Relaxed structures from a DFT study of the reaction H(g) + Cl* → HCl(g) (abstraction by a radical) at a surface Si atom on Cl-covered Si(111)

They can include metastable forms and reference structures, such as a clean host or a free molecule. Learned potentials proposed many of the starting structures, and made any amorphous part.

A slab (Cl9H9Si72), relaxed in r2SCAN+rVV10 with the first 27 atoms held:
90
Lattice="11.5311 0 0 -5.7655 9.9862 0 0 0 27.5" pbc="T T F"
H 0 0 6
H 3.844 0 6
H 7.687 0 6
H -1.922 3.329 6
H 1.922 3.329 6
H 5.765 3.329 6
H -3.844 6.657 6
H 0 6.657 6
H 3.844 6.657 6
Si 0 0 7.49
Si 3.844 0 7.49
Si 7.687 0 7.49
Si -1.922 3.329 7.49
Si 1.922 3.329 7.49
Si 5.765 3.329 7.49
Si -3.844 6.657 7.49
Si 0 6.657 7.49
Si 3.844 6.657 7.49
Si 0 2.219 8.275
Si 3.844 2.219 8.275
Si 7.687 2.219 8.275
Si -1.922 5.548 8.275
Si 1.922 5.548 8.275
Si 5.766 5.548 8.275
Si -3.844 8.877 8.275
Si 0 8.877 8.275
Si 3.844 8.877 8.275
Si 0 2.219 10.624
Si 3.844 2.219 10.624
Si 7.688 2.219 10.624
Si -1.921 5.548 10.624
Si 1.922 5.548 10.624
Si 5.766 5.548 10.624
Si -3.843 8.876 10.624
Si 0 8.876 10.624
Si 3.844 8.876 10.624
Si 1.923 1.109 11.409
Si 5.766 1.109 11.409
Si 9.61 1.109 11.409
Si 0.001 4.438 11.409
Si 3.845 4.438 11.409
Si 7.688 4.438 11.409
Si -1.921 7.767 11.41
Si 1.923 7.767 11.409
Si 5.766 7.767 11.409
Si 1.923 1.109 13.762
Si 5.767 1.109 13.762
Si 9.611 1.109 13.762
Si 0.001 4.437 13.762
Si 3.845 4.438 13.762
Si 7.689 4.438 13.762
Si -1.92 7.766 13.762
Si 1.923 7.766 13.762
Si 5.767 7.766 13.762
Si 3.846 -0.001 14.548
Si -1.92 3.328 14.548
Si 1.924 3.328 14.548
Si 5.768 3.328 14.548
Si -3.842 6.656 14.548
Si 0.002 6.657 14.548
Si 3.846 6.656 14.548
Si -5.763 9.985 14.548
Si 1.924 9.985 14.548
Si -1.92 3.327 16.904
Si 1.924 3.327 16.904
Si 5.768 3.328 16.904
Si -3.842 6.656 16.904
Si 0.002 6.656 16.904
Si 3.846 6.656 16.904
Si -5.764 9.985 16.904
Si -1.92 9.985 16.904
Si 1.924 9.985 16.904
Si 0.002 2.218 17.674
Si 3.846 2.218 17.674
Si 7.69 2.217 17.674
Si -1.92 5.546 17.674
Si 1.924 5.546 17.674
Si 5.768 5.546 17.674
Si -3.841 8.875 17.674
Si 0.002 8.875 17.674
Si 3.846 8.875 17.674
Cl 0.003 2.217 19.736
Cl 3.847 2.218 19.736
Cl 7.691 2.218 19.736
Cl -1.918 5.547 19.736
Cl 1.925 5.546 19.736
Cl 5.769 5.546 19.736
Cl -3.841 8.875 19.736
Cl 0.003 8.876 19.736
Cl 3.846 8.875 19.736

A slab (Cl8H9Si72, net moment 1 μB), relaxed in r2SCAN+rVV10 with the first 27 atoms held:
89
Lattice="11.5311 0 0 -5.7655 9.9862 0 0 0 27.5" pbc="T T F"
H 0 0 6
H 3.844 0 6
H 7.687 0 6
H -1.922 3.329 6
H 1.922 3.329 6
H 5.765 3.329 6
H -3.844 6.657 6
H 0 6.657 6
H 3.844 6.657 6
Si 0 0 7.49
Si 3.844 0 7.49
Si 7.687 0 7.49
Si -1.922 3.329 7.49
Si 1.922 3.329 7.49
Si 5.765 3.329 7.49
Si -3.844 6.657 7.49
Si 0 6.657 7.49
Si 3.844 6.657 7.49
Si 0 2.219 8.275
Si 3.844 2.219 8.275
Si 7.687 2.219 8.275
Si -1.922 5.548 8.275
Si 1.922 5.548 8.275
Si 5.766 5.548 8.275
Si -3.844 8.877 8.275
Si 0 8.877 8.275
Si 3.844 8.877 8.275
Si 0 2.219 10.624
Si 3.844 2.219 10.624
Si 7.688 2.219 10.624
Si -1.921 5.548 10.624
Si 1.922 5.548 10.625
Si 5.766 5.548 10.624
Si -3.843 8.876 10.621
Si 0 8.876 10.624
Si 3.844 8.876 10.624
Si 1.923 1.107 11.408
Si 5.766 1.109 11.41
Si 9.611 1.109 11.41
Si 0.001 4.438 11.411
Si 3.844 4.438 11.411
Si 7.688 4.438 11.41
Si -1.923 7.767 11.408
Si 1.923 7.766 11.411
Si 5.768 7.767 11.408
Si 1.923 1.106 13.76
Si 5.766 1.108 13.762
Si 9.611 1.108 13.762
Si 0.003 4.438 13.765
Si 3.844 4.438 13.764
Si 7.689 4.438 13.762
Si -1.923 7.767 13.76
Si 1.923 7.765 13.764
Si 5.769 7.768 13.76
Si -1.92 3.328 14.547
Si 1.924 3.323 14.547
Si 5.767 3.328 14.547
Si -0.002 6.658 14.547
Si 3.849 6.658 14.547
Si -1.921 9.985 14.55
Si 1.924 9.985 14.546
Si -3.842 6.657 14.55
Si -5.763 9.985 14.55
Si 3.846 -0.001 16.908
Si -1.92 3.327 16.903
Si 1.924 3.333 16.905
Si 5.768 3.327 16.902
Si -3.842 6.656 16.909
Si 0.006 6.654 16.905
Si 3.841 6.653 16.905
Si -5.764 9.985 16.909
Si 1.924 9.985 16.902
Si 1.924 5.546 17.632
Si 0.004 2.221 17.672
Si 3.844 2.221 17.672
Si 7.69 2.217 17.673
Si -1.916 5.546 17.672
Si 5.764 5.546 17.672
Si -3.841 8.875 17.678
Si 0.004 8.872 17.672
Si 3.844 8.871 17.672
Cl 0.016 2.243 19.736
Cl 3.835 2.242 19.736
Cl 7.691 2.217 19.736
Cl -1.89 5.544 19.736
Cl 5.74 5.544 19.736
Cl 3.83 8.85 19.736
Cl -3.841 8.874 19.74
Cl 0.019 8.852 19.736
